Relaxed structures from a DFT study of In on Mo's site at the 1/2⟨111⟩ 71° mixed dislocation in Mo (Im-3m)

They can include metastable forms and reference structures, such as a clean host or a free molecule. Learned potentials proposed many of the starting structures, and made any amorphous part.

The defect in the dipole's cell (InMo608), relaxed in PBEsol with the first 411 atoms held:
609
Lattice="37.2058 0 -0.4518 1.2365 31.0146 0.4354 0 0 8.1315" pbc="T T T"
Mo 25.064 1.937 -0.149
Mo 32.927 1.933 -0.083
Mo 28.993 4.07 -0.117
Mo 36.82 4.25 -0.085
Mo 21.181 4.267 -0.144
Mo 25.13 6.333 -0.12
Mo 32.86 6.316 -0.112
Mo 17.371 6.608 -0.111
Mo 28.992 8.49 -0.117
Mo 36.648 8.634 -0.127
Mo 21.357 8.67 -0.1
Mo 13.905 9.036 0.001
Mo 17.725 11.089 -0.047
Mo 14.124 13.567 0.037
Mo 17.855 15.637 0.018
Mo 10.41 11.468 0.111
Mo 10.399 15.875 0.106
Mo 6.924 9.01 0.228
Mo 6.688 13.537 0.182
Mo 22.271 30.952 0.219
Mo 3.434 6.584 0.337
Mo 3.089 11.046 0.273
Mo 30.23 30.675 0.32
Mo 3.693 2.279 0.429
Mo 7.634 4.643 0.438
Mo 38.205 30.953 0.424
Mo 7.77 0.3 0.521
Mo 15.705 0.194 0.643
Mo 11.747 2.535 0.604
Mo 19.779 2.158 0.719
Mo 15.888 4.507 0.737
Mo 11.963 6.821 0.708
Mo 27.685 1.873 0.775
Mo 35.569 2.031 0.842
Mo 31.592 4.093 0.797
Mo 23.794 4.17 0.767
Mo 27.705 6.286 0.785
Mo 35.445 6.386 0.794
Mo 19.969 6.503 0.786
Mo 31.546 8.502 0.784
Mo 23.896 8.584 0.795
Mo 16.336 8.886 0.841
Mo 20.198 10.967 0.831
Mo 16.582 13.432 0.902
Mo 5.072 28.987 0.946
Mo 9.275 9.206 1.041
Mo 12.848 11.391 0.952
Mo 9.16 13.642 1.036
Mo 12.898 15.846 0.98
Mo 16.654 17.957 0.961
Mo 9.136 18.08 1.014
Mo 5.331 20.204 1.024
Mo 12.914 20.298 0.997
Mo 16.745 22.435 0.993
Mo 9.094 22.517 1.004
Mo 5.196 24.632 0.994
Mo 12.935 24.733 1.003
Mo 16.847 26.849 1.021
Mo 9.049 26.926 0.991
Mo 12.955 29.146 1.013
Mo 5.542 11.198 1.137
Mo 5.418 15.718 1.07
Mo 20.862 28.861 1.069
Mo 24.936 30.825 1.146
Mo 6.079 6.699 1.244
Mo 1.978 8.735 1.219
Mo 2.253 4.361 1.279
Mo 32.871 30.719 1.268
Mo 2.436 0.066 1.365
Mo 6.379 2.417 1.367
Mo 36.948 28.74 1.36
Mo 10.411 0.344 1.469
Mo 10.405 4.759 1.465
Mo 18.37 0.067 1.57
Mo 22.428 2.039 1.639
Mo 14.434 2.425 1.569
Mo 30.302 1.872 1.702
Mo 26.396 4.1 1.68
Mo 34.199 4.157 1.712
Mo 18.549 4.379 1.656
Mo 30.28 6.28 1.691
Mo 22.553 6.41 1.687
Mo 14.726 6.717 1.691
Mo 26.442 8.519 1.693
Mo 34.1 8.553 1.686
Mo 18.83 8.77 1.719
Mo 22.694 10.862 1.719
Mo 15.277 11.234 1.798
Mo 19.039 13.299 1.776
Mo 19.135 17.845 1.843
Mo 11.562 9.219 1.891
Mo 11.65 13.653 1.893
Mo 7.902 15.827 1.942
Mo 15.384 15.757 1.855
Mo 11.649 18.09 1.903
Mo 15.437 20.244 1.889
Mo 7.852 20.278 1.916
Mo 19.283 22.349 1.888
Mo 3.993 22.384 1.915
Mo 11.648 22.529 1.905
Mo 7.78 24.703 1.9
Mo 15.511 24.686 1.909
Mo 3.821 26.769 1.873
Mo 19.46 26.752 1.932
Mo 11.648 26.949 1.905
Mo 7.714 29.086 1.871
Mo 15.577 29.082 1.937
Mo 7.973 11.368 1.982
Mo 4.231 13.387 2.03
Mo 4.138 17.908 1.959
Mo 23.527 28.731 1.992
Mo 0.83 6.478 2.149
Mo 4.482 8.855 2.097
Mo 0.609 10.919 2.105
Mo 27.591 30.718 2.084
Mo 1.02 2.149 2.216
Mo 4.919 4.491 2.198
Mo 8.834 6.815 2.218
Mo 35.532 30.827 2.206
Mo 5.109 0.192 2.293
Mo 9.07 2.532 2.331
Mo 13.05 0.301 2.416
Mo 17.114 2.289 2.507
Mo 13.177 4.653 2.495
Mo 25.064 1.937 2.562
Mo 32.927 1.933 2.628
Mo 28.993 4.07 2.593
Mo 36.82 4.25 2.625
Mo 21.181 4.267 2.567
Mo 25.13 6.333 2.59
Mo 32.86 6.316 2.599
Mo 17.371 6.608 2.6
Mo 28.992 8.49 2.594
Mo 36.648 8.634 2.584
Mo 21.357 8.67 2.61
Mo 13.905 9.036 2.712
Mo 17.725 11.089 2.663
Mo 14.124 13.567 2.748
Mo 17.855 15.637 2.729
Mo 2.414 28.87 2.735
Mo 10.41 11.467 2.822
Mo 10.399 15.875 2.816
Mo 6.629 18.014 2.839
Mo 14.158 18.044 2.789
Mo 17.947 20.157 2.78
Mo 10.383 20.311 2.812
Mo 6.541 22.465 2.813
Mo 14.199 22.5 2.805
Mo 18.088 24.609 2.811
Mo 10.36 24.739 2.807
Mo 6.441 26.862 2.786
Mo 14.244 26.919 2.819
Mo 10.339 29.147 2.796
Mo 6.924 9.01 2.939
Mo 6.688 13.537 2.893
Mo 18.212 28.98 2.86
Mo 22.271 30.952 2.93
Mo 3.434 6.584 3.047
Mo 3.089 11.046 2.983
Mo 30.23 30.675 3.031
Mo 3.693 2.279 3.139
Mo 7.634 4.643 3.148
Mo 38.205 30.953 3.135
Mo 7.77 0.3 3.232
Mo 11.747 2.535 3.315
Mo 15.705 0.194 3.353
Mo 19.779 2.158 3.43
Mo 15.888 4.507 3.448
Mo 11.963 6.821 3.419
Mo 27.685 1.873 3.485
Mo 31.592 4.093 3.508
Mo 23.794 4.17 3.477
Mo 27.705 6.286 3.495
Mo 35.445 6.386 3.505
Mo 19.969 6.503 3.497
Mo 31.546 8.502 3.495
Mo 23.896 8.584 3.505
Mo 20.198 10.967 3.542
Mo 35.569 2.031 3.553
Mo 16.336 8.886 3.552
Mo 16.582 13.432 3.612
Mo 12.848 11.391 3.662
Mo 9.16 13.642 3.746
Mo 12.898 15.846 3.691
Mo 16.654 17.957 3.672
Mo 9.136 18.08 3.725
Mo 5.331 20.204 3.735
Mo 12.914 20.298 3.707
Mo 16.745 22.435 3.704
Mo 9.094 22.517 3.714
Mo 5.196 24.632 3.704
Mo 12.935 24.733 3.714
Mo 16.847 26.849 3.732
Mo 9.049 26.926 3.701
Mo 5.072 28.987 3.657
Mo 12.955 29.146 3.724
Mo 9.274 9.205 3.752
Mo 5.542 11.198 3.848
Mo 5.418 15.718 3.78
Mo 20.862 28.861 3.78
Mo 1.978 8.735 3.929
Mo 24.936 30.825 3.857
Mo 2.253 4.361 3.99
Mo 6.079 6.699 3.954
Mo 32.871 30.719 3.978
Mo 2.436 0.066 4.075
Mo 6.379 2.417 4.078
Mo 36.948 28.74 4.071
Mo 10.411 0.344 4.179
Mo 10.405 4.759 4.176
Mo 18.37 0.067 4.28
Mo 22.428 2.039 4.349
Mo 14.434 2.425 4.279
Mo 30.302 1.872 4.413
Mo 26.396 4.1 4.39
Mo 34.199 4.157 4.423
Mo 18.549 4.379 4.367
Mo 30.28 6.28 4.402
Mo 22.553 6.41 4.398
Mo 14.726 6.717 4.402
Mo 26.442 8.519 4.404
Mo 34.1 8.553 4.396
Mo 18.83 8.77 4.429
Mo 22.694 10.862 4.429
Mo 15.277 11.234 4.509
Mo 19.039 13.299 4.487
Mo 11.562 9.219 4.602
Mo 11.65 13.653 4.603
Mo 15.384 15.757 4.565
Mo 19.135 17.845 4.553
Mo 11.649 18.09 4.613
Mo 15.437 20.244 4.6
Mo 7.852 20.278 4.627
Mo 19.283 22.349 4.599
Mo 3.993 22.384 4.626
Mo 11.648 22.529 4.616
Mo 7.78 24.703 4.61
Mo 15.511 24.686 4.619
Mo 3.821 26.769 4.584
Mo 19.46 26.752 4.642
Mo 11.648 26.949 4.616
Mo 7.714 29.086 4.581
Mo 15.577 29.082 4.647
Mo 7.973 11.368 4.693
Mo 4.231 13.387 4.741
Mo 7.902 15.827 4.653
Mo 4.138 17.908 4.669
Mo 23.527 28.731 4.703
Mo 4.482 8.855 4.808
Mo 0.609 10.919 4.816
Mo 27.591 30.718 4.794
Mo 1.02 2.149 4.926
Mo 4.919 4.491 4.909
Mo 0.83 6.478 4.86
Mo 8.834 6.815 4.928
Mo 35.532 30.827 4.917
Mo 5.109 0.192 5.004
Mo 9.07 2.532 5.041
Mo 13.05 0.301 5.126
Mo 17.114 2.289 5.218
Mo 13.177 4.653 5.205
Mo 25.064 1.937 5.272
Mo 32.927 1.933 5.338
Mo 28.993 4.07 5.304
Mo 36.82 4.25 5.336
Mo 21.181 4.267 5.277
Mo 25.13 6.333 5.301
Mo 32.86 6.316 5.309
Mo 17.371 6.608 5.31
Mo 28.992 8.49 5.304
Mo 36.648 8.634 5.294
Mo 21.357 8.67 5.321
Mo 13.905 9.036 5.422
Mo 17.725 11.089 5.374
Mo 17.855 15.637 5.439
Mo 2.414 28.87 5.445
Mo 10.41 11.467 5.532
Mo 14.124 13.567 5.459
Mo 10.399 15.875 5.527
Mo 14.158 18.044 5.5
Mo 17.947 20.157 5.49
Mo 10.383 20.311 5.522
Mo 6.541 22.465 5.524
Mo 14.199 22.5 5.516
Mo 18.088 24.609 5.522
Mo 10.36 24.739 5.518
Mo 6.441 26.862 5.497
Mo 14.244 26.919 5.529
Mo 10.339 29.147 5.507
Mo 6.924 9.01 5.649
Mo 6.688 13.537 5.603
Mo 6.629 18.014 5.55
Mo 18.212 28.98 5.57
Mo 22.271 30.952 5.64
Mo 3.089 11.046 5.694
Mo 30.23 30.675 5.741
Mo 3.693 2.279 5.85
Mo 3.434 6.584 5.758
Mo 38.205 30.953 5.845
Mo 7.77 0.3 5.942
Mo 7.634 4.642 5.859
Mo 11.747 2.535 6.025
Mo 15.705 0.194 6.064
Mo 19.779 2.158 6.14
Mo 11.963 6.821 6.129
Mo 27.685 1.873 6.196
Mo 31.592 4.093 6.218
Mo 23.794 4.17 6.188
Mo 15.888 4.507 6.158
Mo 27.705 6.286 6.206
Mo 35.445 6.386 6.215
Mo 19.969 6.503 6.207
Mo 31.546 8.502 6.205
Mo 23.896 8.584 6.216
Mo 35.569 2.031 6.263
Mo 16.336 8.886 6.262
Mo 20.198 10.967 6.252
Mo 16.582 13.432 6.323
Mo 12.848 11.39 6.373
Mo 12.898 15.846 6.401
Mo 16.654 17.957 6.382
Mo 9.136 18.08 6.435
Mo 5.331 20.204 6.445
Mo 12.914 20.298 6.418
Mo 16.745 22.435 6.415
Mo 9.094 22.517 6.425
Mo 5.196 24.632 6.415
Mo 12.935 24.733 6.424
Mo 16.847 26.849 6.442
Mo 9.049 26.926 6.412
Mo 5.072 28.987 6.367
Mo 12.955 29.146 6.434
Mo 9.274 9.206 6.463
Mo 9.16 13.642 6.457
Mo 5.418 15.718 6.491
Mo 20.862 28.861 6.49
Mo 1.978 8.735 6.64
Mo 5.542 11.198 6.558
Mo 24.936 30.826 6.567
Mo 2.253 4.361 6.7
Mo 6.079 6.699 6.665
Mo 32.871 30.719 6.689
Mo 2.436 0.066 6.786
Mo 6.379 2.417 6.789
Mo 36.948 28.74 6.781
Mo 10.411 0.344 6.89
Mo 10.405 4.758 6.887
Mo 18.37 0.067 6.991
Mo 14.434 2.425 6.99
Mo 30.302 1.872 7.124
Mo 22.428 2.039 7.06
Mo 26.396 4.1 7.101
Mo 34.199 4.157 7.134
Mo 18.549 4.379 7.078
Mo 30.28 6.28 7.113
Mo 22.553 6.41 7.109
Mo 14.726 6.717 7.113
Mo 26.442 8.519 7.115
Mo 34.1 8.553 7.107
Mo 18.83 8.77 7.14
Mo 22.694 10.862 7.14
Mo 15.277 11.234 7.22
Mo 19.039 13.299 7.198
Mo 11.562 9.219 7.313
Mo 11.65 13.653 7.314
Mo 15.384 15.757 7.276
Mo 19.135 17.845 7.264
Mo 11.649 18.09 7.324
Mo 15.437 20.244 7.311
Mo 7.852 20.278 7.338
Mo 19.283 22.349 7.31
Mo 3.993 22.384 7.337
Mo 11.648 22.529 7.327
Mo 7.78 24.703 7.321
Mo 15.511 24.686 7.33
Mo 3.821 26.769 7.295
Mo 11.648 26.949 7.327
Mo 7.714 29.086 7.292
Mo 7.973 11.368 7.404
Mo 7.902 15.827 7.364
Mo 4.138 17.908 7.38
Mo 19.46 26.752 7.353
Mo 23.527 28.731 7.413
Mo 15.577 29.082 7.358
Mo 4.482 8.855 7.519
Mo 0.609 10.919 7.527
Mo 4.231 13.387 7.452
Mo 27.591 30.718 7.504
Mo 1.02 2.149 7.637
Mo 4.919 4.491 7.62
Mo 0.83 6.478 7.571
Mo 8.834 6.815 7.639
Mo 35.532 30.827 7.627
Mo 5.109 0.192 7.715
Mo 13.05 0.301 7.837
Mo 9.07 2.532 7.752
Mo 17.114 2.289 7.929
Mo 13.177 4.653 7.916
Mo 14.158 18.044 8.211
Mo 17.947 20.157 8.201
Mo 10.383 20.311 8.233
Mo 6.541 22.465 8.235
Mo 14.199 22.5 8.227
Mo 18.088 24.609 8.233
Mo 10.36 24.739 8.229
Mo 6.441 26.862 8.208
Mo 14.244 26.919 8.24
Mo 2.414 28.87 8.156
Mo 10.339 29.147 8.218
Mo 6.629 18.014 8.261
Mo 18.212 28.98 8.281
Mo 36.504 13.109 -0.17
Mo 32.789 10.739 -0.128
Mo 25.202 10.772 -0.101
Mo 28.991 12.926 -0.114
Mo 21.506 13.174 -0.054
Mo 32.742 15.184 -0.147
Mo 25.257 15.262 -0.067
Mo 28.962 17.302 -0.079
Mo 21.601 17.719 0.011
Mo 25.357 19.787 -0.003
Mo 21.809 22.249 0.069
Mo 25.912 24.303 0.093
Mo 22.091 26.64 0.132
Mo 2.951 15.58 0.201
Mo 26.205 28.597 0.218
Mo 30.236 26.264 0.323
Mo 34.262 28.603 0.422
Mo 34.563 24.323 0.547
Mo 35.223 15.298 0.72
Mo 31.478 17.392 0.745
Mo 35.125 19.823 0.664
Mo 31.365 21.783 0.735
Mo 27.726 10.718 0.792
Mo 35.31 10.814 0.765
Mo 31.506 12.935 0.775
Mo 23.985 13.06 0.827
Mo 27.737 15.159 0.811
Mo 27.814 19.632 0.818
Mo 20.319 15.508 0.894
Mo 24.058 17.586 0.887
Mo 24.302 22.134 0.947
Mo 20.442 20.052 0.957
Mo 1.461 22.285 1.023
Mo 20.671 24.516 1.002
Mo 24.75 26.515 1.05
Mo 1.185 26.658 0.961
Mo 1.669 17.774 1.083
Mo 28.651 24.226 1.089
Mo 1.772 13.242 1.159
Mo 28.893 28.486 1.184
Mo 33.009 26.379 1.354
Mo 37.565 19.973 1.523
Mo 37.21 24.436 1.455
Mo 37.692 15.437 1.59
Mo 33.96 17.473 1.616
Mo 33.717 22.021 1.566
Mo 30.257 10.706 1.688
Mo 26.479 12.967 1.714
Mo 34.013 13.001 1.66
Mo 30.243 15.133 1.688
Mo 30.235 19.547 1.73
Mo 22.785 15.381 1.77
Mo 26.512 17.452 1.753
Mo 22.912 19.931 1.833
Mo 26.73 21.99 1.793
Mo 23.267 24.412 1.898
Mo 27.458 26.378 2.006
Mo 31.571 28.488 2.168
Mo 31.812 24.195 2.277
Mo 35.727 26.53 2.301
Mo 36.161 22.165 2.404
Mo 36.507 13.108 2.539
Mo 36.413 17.633 2.47
Mo 32.684 19.653 2.528
Mo 32.788 10.736 2.581
Mo 25.204 10.775 2.609
Mo 28.989 12.925 2.594
Mo 32.736 15.196 2.553
Mo 25.256 15.259 2.641
Mo 28.986 17.352 2.611
Mo 29.081 21.817 2.612
Mo 21.505 13.174 2.656
Mo 21.598 17.717 2.719
Mo 25.37 19.787 2.693
Mo 2.826 20.099 2.846
Mo 21.807 22.251 2.778
Mo 25.914 24.309 2.803
Mo 2.606 24.541 2.802
Mo 22.091 26.641 2.842
Mo 2.951 15.58 2.911
Mo 26.206 28.595 2.929
Mo 30.236 26.261 3.033
Mo 34.263 28.602 3.134
Mo 34.563 24.327 3.261
Mo 35.222 15.297 3.433
Mo 35.093 19.821 3.372
Mo 27.727 10.716 3.504
Mo 35.31 10.814 3.476
Mo 31.507 12.935 3.487
Mo 23.983 13.06 3.54
Mo 27.745 15.177 3.522
Mo 31.486 17.362 3.46
Mo 27.778 19.632 3.539
Mo 31.367 21.829 3.456
Mo 20.32 15.509 3.605
Mo 24.057 17.588 3.597
Mo 20.443 20.051 3.668
Mo 24.303 22.134 3.658
Mo 1.461 22.286 3.736
Mo 20.671 24.516 3.713
Mo 1.184 26.658 3.672
Mo 1.669 17.773 3.797
Mo 28.671 24.189 3.795
Mo 24.748 26.515 3.762
Mo 1.771 13.242 3.87
Mo 28.895 28.485 3.895
Mo 33.014 26.388 4.059
Mo 37.556 19.973 4.23
Mo 37.209 24.436 4.164
Mo 37.692 15.436 4.3
Mo 33.958 17.481 4.316
Mo 30.228 19.546 4.338
Mo 33.725 22.015 4.268
Mo 30.258 10.706 4.397
Mo 26.481 12.973 4.421
Mo 34.015 12.996 4.367
Mo 30.239 15.133 4.389
Mo 22.785 15.382 4.479
Mo 26.511 17.443 4.453
Mo 22.903 19.931 4.54
Mo 26.737 21.996 4.494
Mo 23.268 24.412 4.608
Mo 27.462 26.369 4.712
Mo 31.573 28.489 4.879
Mo 31.832 24.231 4.983
Mo 35.725 26.53 5.013
Mo 36.162 22.165 5.115
Mo 36.412 17.631 5.181
Mo 32.648 19.653 5.248
Mo 32.789 10.738 5.294
Mo 25.204 10.775 5.32
Mo 28.99 12.925 5.306
Mo 36.504 13.108 5.251
Mo 32.744 15.179 5.265
Mo 28.994 17.382 5.326
Mo 29.082 21.769 5.332
Mo 21.504 13.173 5.367
Mo 25.255 15.26 5.354
Mo 21.598 17.718 5.432
Mo 25.338 19.788 5.4
Mo 21.806 22.251 5.49
Mo 25.913 24.306 5.517
Mo 2.607 24.542 5.514
Mo 2.951 15.58 5.622
Mo 2.827 20.1 5.557
Mo 22.09 26.641 5.553
Mo 26.207 28.596 5.64
Mo 30.236 26.264 5.744
Mo 34.264 28.604 5.845
Mo 34.564 24.321 5.971
Mo 35.222 15.3 6.141
Mo 35.106 19.821 6.068
Mo 31.388 21.885 6.145
Mo 27.726 10.719 6.213
Mo 35.311 10.811 6.187
Mo 31.505 12.936 6.196
Mo 23.985 13.061 6.248
Mo 27.739 15.164 6.223
Mo 31.51 17.312 6.15
Mo 27.704 19.626 6.224
Mo 20.32 15.509 6.315
Mo 24.057 17.586 6.306
Mo 20.438 20.052 6.379
Mo 24.302 22.133 6.366
Mo 1.459 22.284 6.444
Mo 20.671 24.515 6.423
Mo 1.184 26.657 6.383
Mo 1.666 17.775 6.505
Mo 28.68 24.201 6.483
Mo 24.75 26.514 6.471
Mo 1.771 13.242 6.579
Mo 28.893 28.484 6.604
Mo 33.009 26.38 6.776
Mo 37.555 19.972 6.94
Mo 37.21 24.436 6.875
Mo 37.693 15.436 7.01
Mo 33.966 17.474 7.03
Mo 33.728 22.011 6.985
Mo 30.257 10.705 7.108
Mo 26.482 12.974 7.131
Mo 34.012 13.003 7.08
Mo 30.241 15.128 7.104
In 30.231 19.552 7.101
Mo 22.784 15.38 7.191
Mo 26.504 17.445 7.171
Mo 26.726 21.985 7.207
Mo 22.913 19.929 7.255
Mo 23.267 24.413 7.319
Mo 27.462 26.37 7.421
Mo 31.572 28.487 7.59
Mo 31.803 24.207 7.721
Mo 35.724 26.529 7.724
Mo 36.163 22.164 7.827
Mo 36.413 17.631 7.893
Mo 32.758 19.65 7.973
Mo 29.058 21.873 8.054
Mo 2.606 24.541 8.224
Mo 2.831 20.1 8.267
